Relaxed point defects in VIr3 (Pm-3m)

Each is one defect in a periodic cell, named by the atoms that it adds and removes. Nearby atoms may have rearranged, and its site needn't be the most stable one. Unless it was free, the lattice is the bulk crystal's, which may come from another functional.

One V vacancy (Ir36V11), relaxed in r2SCAN:
47
Lattice="3.8095 7.619 3.8095 3.8095 3.8095 -7.619 -7.619 3.8095 3.8095" pbc="T T T"
Ir 1.895 3.809 -5.705
Ir 3.811 5.725 -5.705
Ir 1.905 1.905 -3.809
V 0.004 3.809 -3.813
Ir -1.894 5.704 -3.809
Ir 1.9 5.713 -3.807
V -0.031 7.622 -3.807
V 3.84 7.619 -3.84
Ir 5.705 9.513 -3.811
Ir -0.001 1.915 -1.915
Ir -1.905 3.809 -1.905
Ir 1.907 3.811 -1.904
Ir -3.809 5.704 -1.894
Ir 0.003 5.712 -1.901
Ir 3.809 5.714 -1.905
Ir -1.897 7.62 -1.897
Ir 1.904 7.619 -1.904
Ir 0.002 9.526 -1.903
Ir 3.807 9.525 -1.9
Ir 1.904 11.427 -1.907
Ir -1.915 1.915 -0.001
V -3.813 3.809 0.004
V -0.006 3.766 -0.006
Ir -1.901 5.712 0.003
Ir 1.903 5.712 -0.002
V -3.807 7.622 -0.031
V 0 7.619 0
V 3.807 7.616 0.031
Ir -1.903 9.526 0.002
Ir 1.901 9.525 -0.003
V 0.006 11.472 0.006
Ir -3.809 1.905 1.905
Ir -5.705 3.809 1.895
Ir -1.904 3.811 1.907
Ir 1.905 3.809 1.905
Ir -3.807 5.713 1.9
Ir -0.002 5.712 1.903
Ir -1.904 7.619 1.904
Ir 1.897 7.618 1.897
Ir -0.003 9.525 1.901
Ir -1.907 11.427 1.904
Ir -5.705 5.725 3.811
Ir -1.905 5.714 3.809
V -3.84 7.619 3.84
V 0.031 7.616 3.807
Ir -1.9 9.525 3.807
Ir -3.811 9.513 5.705

One Ir vacancy (Ir35V12), relaxed in r2SCAN:
47
Lattice="3.8095 7.619 3.8095 3.8095 3.8095 -7.619 -7.619 3.8095 3.8095" pbc="T T T"
V 3.805 3.841 -7.583
Ir 1.917 3.829 -5.714
Ir 0.016 5.711 -5.718
Ir 5.702 7.6 -5.715
V 0.001 3.808 -3.805
Ir -1.903 5.715 -3.81
Ir 1.907 5.715 -3.823
V 0 7.619 -3.809
V 3.814 7.588 -3.845
Ir 1.903 9.523 -3.809
Ir 5.714 9.524 -3.809
Ir -0.005 1.902 -1.877
Ir 1.905 3.809 -1.905
Ir -3.81 5.745 -1.901
Ir 0 5.718 -1.907
Ir 3.814 5.717 -1.933
Ir -1.91 7.636 -1.905
Ir 1.915 7.624 -1.904
Ir -0.016 9.527 -1.901
Ir 3.819 9.526 -1.913
Ir 1.905 11.428 -1.905
Ir -1.912 1.905 0.008
V 0.001 3.774 0.035
Ir -1.905 5.714 0
Ir 1.913 5.714 -0.001
V 0.003 7.614 0.005
V 3.809 7.619 0
V -3.81 7.655 -0.035
Ir -1.898 9.524 -0.008
Ir 1.916 9.525 -0.003
Ir 5.706 9.524 0.001
V -0.002 11.435 0.008
Ir -1.899 3.792 1.905
Ir -3.81 5.71 1.907
Ir 0.001 5.684 1.901
Ir -1.898 7.617 1.906
Ir 1.896 7.616 1.904
Ir 0 9.524 1.905
Ir -1.896 11.431 1.905
Ir 1.898 11.431 1.903
Ir -5.716 5.713 3.823
V -3.81 7.62 3.805
V 0.002 7.612 3.802
Ir -1.916 9.522 3.813
V -0.003 11.433 3.804
Ir -3.819 9.521 5.722
Ir -1.915 11.423 5.713
